Relaxed structures: I4/mmm Pt2Si(100) on Fdd2 Ba3P4(110)

3 cells of Pt2Si(100) on 1 of Ba3P4(110), with [001] along [001]; the film is strained by +3.9% and −0.6% in the plane and −1.6% along its normal. The learned potential PET-MAD placed the film on the substrate, for up to three pairs of terminations. DFT then relaxed up to 6 Å on each side of the interface, with the rest of the substrate held and the rest of the film rigid, and the same atoms of each slab alone.

The interface (24 Ba, 32 P, 36 Pt and 18 Si atoms), relaxed in r2SCAN+rVV10:
110
Lattice="6.1838 0 0 0 11.7431 0 0 0 48" pbc="T T F"
P 0.297 8.518 7.401
Ba 1.533 5.775 8.125
Ba 0.134 11.534 8.113
P 6.12 2.965 9.026
P 4.807 4.76 9.082
P 1.632 8.858 9.097
Ba 4.671 8.109 9.925
Ba 3.097 2.466 10.276
P 6.155 1.508 10.823
P 4.7 11.541 10.763
P 1.533 7.465 10.947
Ba 1.596 10.559 11.903
Ba 0.042 4.645 11.996
P 0.13 7.81 12.649
P 3.222 3.838 13.117
Ba 3.145 7.019 13.755
Ba 4.691 1.049 13.876
P 4.6 4.169 14.827
P 1.676 0.127 14.875
P 3.054 10.128 14.898
Ba 1.549 3.485 15.758
Ba 0.003 9.356 15.758
P 1.676 6.842 16.64
P 3.054 8.584 16.617
P 4.6 2.8 16.688
Ba 4.691 5.92 17.639
Ba 3.145 11.694 17.76
P 3.222 3.132 18.398
P 0.13 10.903 18.866
Ba 0.053 2.341 19.504
Ba 1.599 8.114 19.625
P 6.146 5.45 20.648
P 4.768 7.192 20.624
P 1.508 11.234 20.576
Ba 3.095 4.678 21.507
Ba 4.641 10.55 21.507
P 4.768 2.164 22.389
P 6.146 3.906 22.366
P 1.508 9.865 22.437
Ba 1.599 1.242 23.388
Ba 0.053 7.016 23.509
P 0.13 10.197 24.147
P 3.07 6.196 24.552
Ba 4.763 3.463 25.295
Ba 3.121 9.438 25.276
P 4.572 6.667 26.09
P 1.869 2.505 26.474
P 3.215 0.743 26.642
Ba 1.784 5.77 27.587
Ba 0.254 0.154 27.685
P 4.917 5.345 27.82
Ba 5.094 8.575 28.512
P 2.095 9.361 28.5
P 3.225 11.287 28.681
Ba 3.99 2.666 29.076
P 4.077 5.882 29.826
Pt 2.423 0.604 30.779
Pt 2.295 8.52 30.761
Pt 2.326 4.636 30.925
Pt 5.73 0.671 31.019
Si 0.916 2.601 30.96
Pt 5.682 4.644 31.034
Si 0.899 6.563 31.167
Si 0.887 10.47 31.166
Pt 5.723 8.513 31.313
Si 3.961 0.723 32.764
Pt 2.43 2.607 32.863
Pt 5.509 2.657 32.928
Si 3.949 4.563 32.869
Si 3.897 8.532 32.855
Pt 2.477 10.48 32.932
Pt 2.461 6.601 32.951
Pt 5.428 10.527 33.023
Pt 5.431 6.513 33.062
Pt 2.43 0.697 34.845
Pt 2.418 4.591 34.836
Pt 5.485 0.723 34.868
Si 0.882 2.627 34.864
Pt 5.516 4.57 34.896
Si 0.87 6.559 34.888
Pt 2.396 8.536 34.879
Pt 5.492 8.53 34.878
Si 0.865 10.499 34.878
Si 3.962 0.695 36.81
Pt 5.514 2.65 36.807
Pt 2.409 2.65 36.806
Si 3.962 4.609 36.81
Pt 2.409 6.565 36.806
Pt 5.514 6.564 36.807
Si 3.962 8.524 36.81
Pt 2.409 10.479 36.806
Pt 5.514 10.479 36.807
Pt 2.373 0.692 38.704
Pt 5.552 0.691 38.705
Pt 2.373 4.606 38.704
Pt 5.552 4.605 38.705
Pt 2.373 8.52 38.704
Pt 5.552 8.52 38.705
Si 0.873 2.65 38.856
Si 0.873 6.564 38.856
Si 0.873 10.479 38.856
Si 3.963 0.691 40.632
Pt 2.556 2.647 40.605
Pt 5.373 2.648 40.604
Si 3.963 4.606 40.632
Pt 2.556 6.562 40.605
Pt 5.373 6.562 40.604
Si 3.963 8.52 40.632
Pt 2.556 10.476 40.605
Pt 5.373 10.477 40.604

The strained slab of I4/mmm Pt2Si(100) alone (36 Pt and 18 Si atoms), relaxed in r2SCAN+rVV10:
54
Lattice="6.1838 0 0 0 11.7431 0 0 0 23.04" pbc="T T F"
Pt 2.271 0.697 6.741
Pt 5.664 0.698 6.74
Si 0.876 2.655 6.698
Pt 2.271 4.612 6.741
Pt 5.665 4.612 6.741
Si 0.876 6.569 6.698
Pt 2.271 8.527 6.742
Pt 5.664 8.526 6.74
Si 0.876 10.483 6.698
Si 3.968 0.698 8.493
Si 3.968 4.612 8.493
Si 3.968 8.526 8.493
Pt 2.458 2.655 8.645
Pt 5.477 2.655 8.645
Pt 2.458 6.569 8.645
Pt 5.477 6.569 8.645
Pt 2.458 10.483 8.645
Pt 5.477 10.483 8.645
Pt 2.433 0.697 10.544
Pt 5.501 0.697 10.544
Pt 2.433 4.612 10.544
Pt 5.501 4.612 10.544
Pt 2.433 8.526 10.544
Pt 5.501 8.526 10.544
Si 0.875 2.654 10.55
Si 0.875 6.569 10.55
Si 0.875 10.483 10.55
Si 3.967 0.699 12.488
Pt 2.414 2.655 12.484
Pt 5.519 2.654 12.485
Si 3.967 4.614 12.488
Pt 2.414 6.569 12.484
Pt 5.519 6.568 12.485
Si 3.967 8.528 12.488
Pt 2.414 10.483 12.484
Pt 5.519 10.483 12.485
Pt 2.378 0.696 14.382
Pt 5.557 0.695 14.382
Pt 2.378 4.61 14.382
Pt 5.557 4.61 14.382
Pt 2.378 8.525 14.382
Pt 5.557 8.524 14.382
Si 0.877 2.654 14.534
Si 0.877 6.569 14.534
Si 0.877 10.483 14.534
Si 3.968 0.696 16.309
Pt 2.561 2.652 16.283
Pt 5.378 2.652 16.282
Si 3.968 4.61 16.309
Pt 2.561 6.566 16.283
Pt 5.378 6.567 16.282
Si 3.968 8.524 16.309
Pt 2.561 10.48 16.283
Pt 5.378 10.481 16.282
